Relaxed point defects in PbTiI6 (P-3m1)

Each is one defect in a periodic cell, named by the atoms that it adds and removes. Nearby atoms may have rearranged, and its site needn't be the most stable one. Unless it was free, the lattice is the bulk crystal's, which may come from another functional.

One interstitial H atom (HI72Pb12Ti12, charge +1), relaxed in r2SCAN+rVV10:
97
Lattice="13.2961 7.6765 0 0 15.3531 0 0 0 20.9537" pbc="T T T"
Pb 8.859 7.667 0.006
Pb 2.217 11.528 0.014
Pb 4.44 15.326 0.026
Pb 6.683 19.202 0.013
I 4.421 5.112 1.942
I 2.193 8.929 1.947
I 4.433 12.793 1.938
I 8.882 12.802 1.935
I 11.093 16.632 1.922
I 8.871 20.472 1.931
I 2.217 1.308 1.955
I 6.637 8.958 1.956
I 11.082 8.985 1.951
I 13.289 12.815 2.017
I 6.667 16.629 1.955
I 13.288 20.488 1.964
H 12.294 13.486 3.444
I 11.415 14.04 5.108
I 6.531 14.019 5.344
I 8.872 18.049 5.345
I 6.766 6.345 5.353
I 10.969 6.336 5.356
I 8.904 10.247 5.372
I 0.045 10.263 5.374
I 4.43 10.367 5.358
I 2.329 14.014 5.363
I 4.465 17.904 5.4
I 0.104 2.686 5.474
I 2.283 6.262 5.469
Ti 8.864 5.122 6.141
Ti 4.436 12.797 6.141
Ti 0.171 5.098 6.228
Ti 0.014 10.253 7.919
Ti 8.878 10.255 7.919
Ti 4.478 17.891 7.946
I 8.863 5.12 8.672
I 6.789 9.047 8.725
I 8.878 12.682 8.71
I 4.442 12.794 8.673
I 13.192 12.922 8.713
I 6.568 16.681 8.747
I 11.196 16.715 8.683
I 13.29 20.338 8.74
I 4.485 4.94 8.807
I 2.095 9.05 8.767
I 10.961 9.047 8.756
I 2.387 16.689 8.777
I 0.002 2.716 12.2
I 2.094 6.334 12.195
I 6.777 6.34 12.217
I 4.436 10.387 12.221
I 2.338 14.002 12.216
I 6.522 14.018 12.22
I 11.202 14.007 12.208
I 8.851 18.055 12.218
I 10.957 21.674 12.213
I 8.845 10.247 12.275
I 4.442 17.911 12.285
I 13.286 17.926 12.275
Ti 0.005 5.128 13.023
Ti 8.861 5.119 13.031
Ti 4.435 12.803 13.034
Ti 4.419 2.577 14.816
Ti -0.001 10.239 14.809
Ti 8.867 10.245 14.808
I 2.31 1.363 15.591
I 4.427 5.009 15.589
I 0.004 5.122 15.563
I 8.869 5.132 15.575
I 2.108 9.027 15.585
I 6.767 9.034 15.611
I 10.976 9.033 15.587
I 0 12.667 15.601
I 8.867 12.675 15.587
I 4.425 12.809 15.578
I 6.509 16.71 15.627
I 11.189 16.702 15.587
I 11.075 14.076 18.943
I 0.006 2.555 18.965
I 4.422 2.563 19.021
I 2.227 6.396 18.956
I 6.657 6.398 18.985
I 11.087 6.413 18.979
I 0.005 10.247 19.004
I 4.426 10.246 18.983
I 8.847 10.229 19.005
I 2.221 14.074 18.998
I 6.632 14.078 18.98
I 8.863 17.931 18.97
Pb 2.31 3.793 20.847
Pb -0.001 7.747 20.849
Pb 0.002 0.003 20.946
Pb 4.438 7.684 20.932
Pb 6.621 11.514 20.948
Pb 11.009 11.482 20.855
Pb 8.857 15.363 20.905
Pb 11.078 19.225 20.936

One interstitial H atom (HI72Pb12Ti12, charge -1), relaxed in r2SCAN+rVV10:
97
Lattice="13.2961 7.6765 0 0 15.3531 0 0 0 20.9537" pbc="T T T"
Pb 2.217 3.832 0.011
Pb 4.436 7.661 0
Pb 6.645 11.493 0
Pb 11.082 11.508 0.011
Pb 0.002 15.344 0.006
Pb 4.422 15.336 0.001
Pb 8.865 15.337 0.002
Pb 6.656 19.17 0.002
I -0.001 5.106 1.934
I 4.417 12.77 1.915
I 8.883 20.451 1.914
I 4.442 5.105 1.977
I 2.216 8.942 1.957
I 6.658 8.939 1.972
I 11.085 8.937 1.981
I 0 12.777 1.955
I 8.855 12.78 1.978
I 2.212 16.614 1.983
I 6.643 16.617 1.975
I 11.086 16.62 1.955
I 2.101 6.316 5.347
I 0 10.249 5.328
I 4.438 10.368 5.348
I 8.862 18.045 5.349
I 4.4 2.555 5.406
I 6.755 6.326 5.367
I 10.964 6.338 5.373
I 8.894 10.227 5.415
I 13.284 10.348 5.393
I 2.332 14.009 5.368
I 6.54 14.004 5.358
I 11.176 13.992 5.352
Ti 8.862 5.116 6.147
Ti 4.436 12.792 6.146
Ti 13.287 12.793 6.142
Ti 0.002 10.224 7.875
Ti 4.421 2.564 7.953
Ti 8.872 10.24 7.961
I 2.1 9.001 8.638
I 11.196 16.687 8.64
I 0.008 12.632 8.715
I 4.446 12.782 8.679
I 13.292 12.836 8.666
I 8.852 20.457 8.679
I 2.342 1.36 8.802
I 4.424 4.976 8.771
I 6.773 9.033 8.765
I 10.955 9.047 8.816
I 8.861 12.653 8.77
I 6.519 16.712 8.762
I 2.267 6.545 12.129
I 0.007 10.103 12.056
I 11.025 14.241 12.105
I 6.824 6.3 12.235
I 4.381 10.362 12.203
I 13.281 11.041 12.248
I 2.303 13.989 12.231
I 6.49 13.967 12.234
I 8.917 18.041 12.201
I 11.013 21.661 12.238
I 4.388 2.622 12.279
I 8.903 10.295 12.282
Ti 4.384 12.765 13.038
Ti 8.924 20.443 13.038
Ti 13.287 13.537 13.187
H -0.001 7.65 13.873
Ti 0.002 9.457 14.548
Ti 4.397 2.589 14.811
Ti 8.899 10.266 14.813
I 0.005 11.974 15.421
I 2.264 1.424 15.58
I 4.447 5.007 15.611
I 2.262 8.764 15.633
I 6.808 9.013 15.586
I 11.031 9.097 15.579
I 4.38 12.748 15.58
I 8.857 12.686 15.607
I 11.035 16.447 15.631
I 6.486 16.686 15.581
I 8.922 20.413 15.58
I 13.289 12.868 15.684
I 0.002 2.547 19.01
I 2.233 6.372 19.013
I 6.659 6.377 18.994
I 0.004 10.19 18.996
I 4.439 10.215 18.985
I 8.871 10.222 19.035
I 2.203 14.066 18.98
I 6.645 14.055 18.996
I 11.068 14.052 19.013
I 4.432 17.898 19.039
I 8.859 17.889 18.984
I 11.102 21.743 18.974
Pb 0.002 7.667 20.933
Pb 8.88 7.659 20.949
Pb 2.201 11.489 20.918
Pb 11.099 19.166 20.915

One interstitial H atom (HI72Pb12Ti12, atomic moments summing to 0.9 μB), loosely relaxed in r2SCAN+rVV10:
97
Lattice="13.2961 7.6765 0 0 15.3531 0 0 0 20.9537" pbc="T T T"
Pb 6.664 3.847 0.001
Pb 8.863 7.686 0.004
Pb 2.212 11.523 0.001
Pb 4.433 15.347 0.012
I 2.226 1.293 1.95
I 0.02 5.124 1.911
I 4.439 5.108 1.944
I 8.87 5.126 1.919
I 2.202 8.952 1.941
I 11.083 8.977 1.947
I 4.43 12.795 1.923
I 8.868 12.801 1.94
I 11.086 16.646 1.93
I 6.64 8.965 1.963
I 6.661 16.632 1.956
I 13.289 20.495 1.959
H 11.886 13.658 3.658
I 6.539 14.01 5.332
I 11.376 13.98 5.251
I 8.872 18.058 5.33
I 0.068 2.482 5.365
I 6.768 6.339 5.356
I 10.967 6.346 5.357
I 2.356 6.432 5.364
I 8.9 10.225 5.385
I 0.034 10.258 5.377
I 4.423 10.379 5.35
I 2.338 14.026 5.362
I 4.491 17.897 5.427
Ti 8.868 5.128 6.136
Ti 4.438 12.804 6.139
Ti 0.347 4.957 6.153
Ti 0.009 10.254 7.918
Ti 8.876 10.255 7.926
Ti 4.504 17.883 7.967
I 8.872 5.126 8.671
I 6.773 9.056 8.727
I 8.892 12.686 8.692
I 4.445 12.795 8.676
I 13.224 12.869 8.734
I 11.202 16.708 8.68
I 13.283 20.344 8.743
I 4.494 4.932 8.802
I 10.948 9.049 8.77
I 2.084 9.064 8.775
I 2.411 16.694 8.791
I 6.603 16.663 8.759
I 0.001 2.712 12.202
I 2.1 6.344 12.215
I 6.769 6.343 12.206
I 10.948 6.323 12.201
I 4.432 10.385 12.205
I 2.338 14.002 12.213
I 6.528 14.011 12.203
I 11.197 14.025 12.228
I 8.856 18.06 12.208
I 4.434 2.559 12.288
I 8.858 10.249 12.274
I 13.29 17.912 12.278
Ti 0.002 5.13 13
Ti 8.853 5.123 13.02
Ti 4.439 12.801 13.02
Ti 4.423 2.573 14.819
Ti 8.87 10.245 14.81
Ti 13.291 17.915 14.813
I 0.002 5.121 15.545
I 2.317 1.355 15.594
I 4.435 5.004 15.596
I 8.867 5.129 15.562
I 2.106 9.034 15.59
I 6.767 9.027 15.594
I 10.977 9.03 15.586
I 8.865 12.675 15.588
I 4.427 12.802 15.562
I 6.52 16.705 15.616
I 11.182 16.709 15.591
I 13.295 20.349 15.585
I 0.006 2.566 18.965
I 4.437 2.56 19.02
I 2.229 6.403 18.96
I 6.655 6.402 18.983
I 11.083 6.42 18.977
I 0.003 10.249 19.005
I 4.425 10.239 18.979
I 8.857 10.241 19.016
I 2.222 14.083 18.984
I 6.643 14.079 18.977
I 11.077 14.081 18.951
I 8.873 17.924 18.971
Pb 0.007 0.017 20.948
Pb 2.27 3.817 20.895
Pb 0.005 7.704 20.891
Pb 4.433 7.675 20.949
Pb 6.63 11.514 20.94
Pb 11.065 11.51 20.903
Pb 8.862 15.362 20.918
Pb 11.084 19.222 20.931
